Relaxed structures: Cmcm LaRh(010) on P-43m Cu3NbS4(110)

8 cells of LaRh(010) on 3 of Cu3NbS4(110), with [100] along [1-10]; the film is strained by −0.3% and −2.9% in the plane and +2.6% along its normal. The learned potential PET-MAD placed the film on the substrate, for up to three pairs of terminations. DFT then relaxed up to 6 Å on each side of the interface, with the rest of the substrate held and the rest of the film rigid, and the same atoms of each slab alone.

The interface (45 Cu, 32 La, 15 Nb, 32 Rh and 60 S atoms), relaxed in r2SCAN+rVV10:
184
Lattice="0 7.7043 0 -16.3433 0 0 0 0 43.2" pbc="T T F"
S -12.168 4.192 7.028
S -6.721 4.192 7.028
S -1.273 4.192 7.028
Cu -13.378 5.982 7.468
Cu -7.93 5.982 7.468
Cu -2.482 5.982 7.468
S -14.985 2.036 8.918
S -9.537 2.036 8.918
S -4.089 2.036 8.918
Nb -13.607 3.847 8.85
Nb -8.159 3.847 8.85
Nb -2.711 3.847 8.85
Cu -16.331 3.936 8.953
Cu -10.883 3.936 8.953
Cu -5.435 3.936 8.953
S -14.944 5.806 9.025
S -9.496 5.806 9.025
S -4.048 5.806 9.025
Cu -13.678 1.929 10.821
Cu -8.23 1.929 10.821
Cu -2.782 1.929 10.821
S -12.309 3.815 10.771
S -6.861 3.815 10.771
S -1.413 3.815 10.771
S -12.284 0.001 10.888
S -6.837 0.001 10.888
S -1.389 0.001 10.888
Cu -13.577 5.737 10.877
Cu -8.129 5.737 10.877
Cu -2.681 5.737 10.877
Nb -13.619 0 12.77
Cu -10.896 0 12.77
Nb -8.172 0 12.77
Cu -5.448 0 12.77
Nb -2.724 0 12.77
Cu 0 0 12.77
S -14.954 1.887 12.77
S -9.506 1.887 12.77
S -4.059 1.887 12.77
S -14.954 5.817 12.77
S -9.506 5.817 12.77
S -4.059 5.817 12.77
S -12.285 0 14.658
S -6.837 0 14.658
S -1.389 0 14.658
Cu -13.619 1.926 14.696
Cu -8.172 1.926 14.696
Cu -2.724 1.926 14.696
S -12.285 3.852 14.735
S -6.837 3.852 14.735
S -1.389 3.852 14.735
Cu -13.619 5.778 14.696
Cu -8.172 5.778 14.696
Cu -2.724 5.778 14.696
S -14.954 1.965 16.622
S -9.506 1.965 16.622
S -4.059 1.965 16.622
Nb -13.619 3.852 16.622
Cu -10.896 3.852 16.622
Nb -8.172 3.852 16.622
Cu -5.448 3.852 16.622
Nb -2.724 3.852 16.622
Cu 0 3.852 16.622
S -14.954 5.74 16.622
S -9.506 5.74 16.622
S -4.059 5.74 16.622
Cu -13.619 1.926 18.549
Cu -8.172 1.926 18.549
Cu -2.724 1.926 18.549
S -12.285 3.852 18.51
S -6.837 3.852 18.51
S -1.389 3.852 18.51
Cu -13.619 5.778 18.549
Cu -8.172 5.778 18.549
Cu -2.724 5.778 18.549
S -12.285 0 18.587
S -6.837 0 18.587
S -1.389 0 18.587
Nb -13.619 0 20.474
Cu -10.896 0 20.474
Nb -8.172 0 20.474
Cu -5.448 0 20.474
Nb -2.724 0 20.474
Cu 0 0 20.474
S -14.954 1.887 20.474
S -9.506 1.887 20.474
S -4.059 1.887 20.474
S -14.954 5.817 20.474
S -9.506 5.817 20.474
S -4.059 5.817 20.474
Cu -13.497 2.018 22.277
Cu -2.64 1.956 22.323
S -1.323 3.849 22.322
S -12.162 3.851 22.347
S -6.975 3.851 22.298
Cu -13.497 5.684 22.278
Cu -2.64 5.745 22.323
S -12.245 7.703 22.342
Cu -8.25 1.92 22.446
Cu -8.249 5.782 22.447
S -6.854 7.703 22.379
S -1.356 7.702 22.393
Cu -5.329 3.847 23.833
S -14.84 1.903 24.133
Cu -16.236 3.842 24.095
S -14.844 5.79 24.132
S -4.019 1.926 24.163
Nb -2.658 3.848 24.246
S -4.02 5.77 24.163
Nb -13.48 3.849 24.318
Cu -10.815 3.85 24.334
Nb -8.021 3.848 24.412
S -9.413 1.973 24.468
S -9.411 5.726 24.471
Cu -1.498 7.693 25.174
Cu -13.828 7.691 25.254
Cu -4.829 7.697 25.363
S -6.262 3.844 25.916
S -1.285 3.843 26.112
S -13.387 3.843 26.7
La -11.324 1.931 26.925
La -11.321 5.749 26.927
La -15.546 1.781 27.049
La -15.547 5.902 27.053
La -3.36 1.913 27.246
La -3.362 5.772 27.247
La -7.6 1.78 27.379
La -7.599 5.906 27.383
Rh -13.264 7.694 27.711
Rh -1.395 7.694 27.658
Rh -5.573 7.696 27.815
Rh -5.343 3.841 28.011
Rh -9.623 3.84 28.106
Rh -9.656 7.695 28.233
Rh -0.957 3.841 28.377
Rh -14.397 3.841 28.714
Rh -15.647 7.694 29.694
Rh -3.438 7.691 29.808
Rh -7.505 3.84 29.93
Rh -3.368 3.84 29.869
Rh -11.666 3.839 29.964
Rh -11.652 7.686 29.97
Rh -7.451 7.693 30.056
La -1.403 1.808 30.529
La -13.581 1.869 30.531
La -13.583 5.805 30.539
La -1.401 5.871 30.53
La -9.587 1.942 30.626
La -5.453 1.921 30.561
La -9.586 5.737 30.626
La -5.453 5.759 30.562
Rh -15.938 3.837 30.727
La -15.69 3.843 33.238
La -11.604 3.843 33.238
La -7.518 3.843 33.238
La -3.432 3.843 33.238
La -15.69 7.695 33.238
La -11.604 7.695 33.238
La -7.518 7.695 33.238
La -3.432 7.695 33.238
Rh -13.646 1.918 33.772
Rh -9.56 1.918 33.772
Rh -5.475 1.918 33.772
Rh -1.389 1.918 33.772
Rh -13.646 5.77 33.772
Rh -9.56 5.77 33.772
Rh -5.475 5.77 33.772
Rh -1.389 5.77 33.772
Rh -15.694 1.901 35.815
Rh -11.608 1.901 35.815
Rh -7.522 1.901 35.815
Rh -3.437 1.901 35.815
Rh -15.694 5.753 35.815
Rh -11.608 5.753 35.815
Rh -7.522 5.753 35.815
Rh -3.437 5.753 35.815
La -13.642 3.832 36.403
La -9.557 3.832 36.403
La -5.471 3.832 36.403
La -1.385 3.832 36.403
La -13.642 7.684 36.403
La -9.557 7.684 36.403
La -5.471 7.684 36.403
La -1.385 7.684 36.403

The strained slab of Cmcm LaRh(010) alone (32 La and 32 Rh atoms), relaxed in r2SCAN+rVV10:
64
Lattice="0 7.7043 0 -16.3433 0 0 0 0 22.4" pbc="T T F"
La -15.604 1.903 6.636
La -11.518 1.902 6.636
La -7.432 1.903 6.636
La -3.346 1.903 6.636
La -15.604 5.756 6.637
La -11.518 5.756 6.636
La -7.432 5.755 6.636
La -3.346 5.755 6.636
Rh -13.559 3.832 7.284
Rh -9.475 3.83 7.284
Rh -5.388 3.829 7.283
Rh -1.302 3.828 7.284
Rh -13.572 7.684 7.284
Rh -9.485 7.681 7.284
Rh -5.399 7.681 7.284
Rh -1.314 7.681 7.284
Rh -7.432 3.835 9.25
Rh -3.347 3.835 9.25
Rh -15.612 7.687 9.25
Rh -11.527 7.687 9.25
Rh -15.605 3.835 9.251
Rh -11.518 3.835 9.251
Rh -7.441 7.687 9.25
Rh -3.354 7.687 9.251
La -13.563 1.909 9.87
La -9.477 1.908 9.871
La -5.391 1.909 9.87
La -1.306 1.909 9.871
La -13.563 5.762 9.87
La -9.477 5.761 9.871
La -5.391 5.76 9.87
La -1.305 5.761 9.871
La -15.606 3.835 12.49
La -11.52 3.835 12.49
La -7.434 3.835 12.49
La -3.349 3.835 12.49
La -15.606 7.687 12.49
La -11.52 7.687 12.49
La -7.434 7.687 12.49
La -3.349 7.687 12.49
Rh -13.563 1.909 13.024
Rh -9.477 1.909 13.024
Rh -5.391 1.909 13.024
Rh -1.305 1.909 13.024
Rh -13.563 5.761 13.024
Rh -9.477 5.761 13.024
Rh -5.391 5.761 13.024
Rh -1.305 5.761 13.024
Rh -15.611 1.892 15.067
Rh -11.525 1.892 15.067
Rh -7.439 1.892 15.067
Rh -3.353 1.892 15.067
Rh -15.611 5.745 15.067
Rh -11.525 5.745 15.067
Rh -7.439 5.745 15.067
Rh -3.353 5.745 15.067
La -13.559 3.823 15.655
La -9.473 3.823 15.655
La -5.387 3.823 15.655
La -1.301 3.823 15.655
La -13.559 7.676 15.655
La -9.473 7.676 15.655
La -5.387 7.676 15.655
La -1.301 7.676 15.655
